Relaxed point defects in MnVO4 (C2/c)

Each is one defect in a periodic cell, named by the atoms that it adds and removes. Nearby atoms may have rearranged, and its site needn't be the most stable one. Unless it was free, the lattice is the bulk crystal's, which may come from another functional.

One Mn vacancy (Mn15O64V16, net moment 5 μB), relaxed in r2SCAN+U:
95
Lattice="-11.2395 0 0.1798 -5.1559 8.1685 -6.2776 0 -16.337 0" pbc="T T T"
Mn -10.783 -8.147 -6.187
Mn -7.94 -4.136 -6.225
Mn -13.631 -4.127 -6.117
O -5.101 1.873 -6.054
O -5.131 -6.07 -6.046
O -10.774 1.859 -6.022
O -7.943 5.954 -5.974
O -10.762 -6.268 -5.941
O -13.601 -2.219 -5.86
O -8.026 -2.196 -5.898
O -13.725 6.031 -5.787
O -6.678 3.903 -4.852
O -12.248 3.891 -4.783
O -9.547 -8.381 -4.727
V -5.272 -5.294 -4.682
O -12.357 -4.32 -4.671
O -6.769 -4.303 -4.746
V -10.82 2.89 -4.721
V -5.23 2.882 -4.728
O -9.269 3.868 -4.739
V -8.087 -9.364 -4.611
V -10.904 -5.292 -4.586
O -3.795 -4.272 -4.558
V -8.151 -1.203 -4.567
O -15.174 -0.242 -4.627
O -9.691 -0.242 -4.593
O -3.792 3.886 -4.615
O -9.468 -4.281 -4.498
V -13.717 -1.229 -4.523
O -12.276 -0.21 -4.477
O -6.699 -0.21 -4.503
V -13.787 -9.33 -4.409
O -12.303 -8.359 -4.405
O -6.722 -8.37 -4.34
O -3.979 -8.363 -4.328
O -10.942 1.91 -3.381
O -5.376 1.909 -3.383
O -8.245 -10.387 -3.297
O -5.382 -6.362 -3.316
O -11.013 -6.274 -3.235
O -13.825 -2.199 -3.162
O -8.223 -2.187 -3.233
O -13.755 -10.377 -3.112
Mn -5.342 -8.168 -3.104
Mn -8.219 -4.085 -3.056
Mn -2.645 -4.077 -3.073
Mn -5.385 0.004 -3.091
Mn -8.15 4.084 -3.092
Mn -13.808 -12.247 -2.95
Mn -11.006 -8.171 -3.006
Mn -11.045 -0.007 -3.005
O -2.604 2.218 -3.003
O -8.214 -5.983 -2.854
O -2.578 -5.971 -2.856
O -8.138 2.228 -2.866
O -11.001 -10.068 -2.752
O -5.371 -10.065 -2.809
O -5.397 -1.905 -2.822
O -11.076 -1.821 -2.703
O -12.377 0.244 -1.76
O -9.649 0.193 -1.81
O -4.073 0.202 -1.713
V -2.591 1.18 -1.698
O -6.938 -12.054 -1.611
O -9.705 -7.969 -1.577
O -4.127 -7.973 -1.603
O -6.993 -3.863 -1.582
O -12.551 -12.07 -1.506
V -5.493 -11.071 -1.486
O -6.733 -7.977 -1.529
V -8.255 -6.978 -1.526
V -2.687 -6.963 -1.526
V -5.547 -2.868 -1.47
V -8.294 1.21 -1.533
O -4.042 -12.062 -1.398
V -11.116 -11.061 -1.413
O -1.239 -7.953 -1.442
O -1.53 -3.864 -1.439
O -6.82 0.236 -1.399
O -9.658 -12.042 -1.345
O -9.734 -3.853 -1.268
O -4.104 -3.891 -1.325
V -11.201 -2.839 -1.303
O -2.664 -14.193 -0.316
O -8.464 -14.165 -0.164
O -8.367 -5.978 -0.199
O -2.798 -5.938 -0.19
O -11.253 -10.073 -0.063
O -5.645 -10.082 -0.135
O -5.675 -1.872 -0.139
Mn -2.795 -4.056 0.04
O -11.248 -1.982 0.01
Mn -5.64 -8.212 0.076
Mn -8.454 -4.03 0.128
Mn -11.231 -8.191 0.18
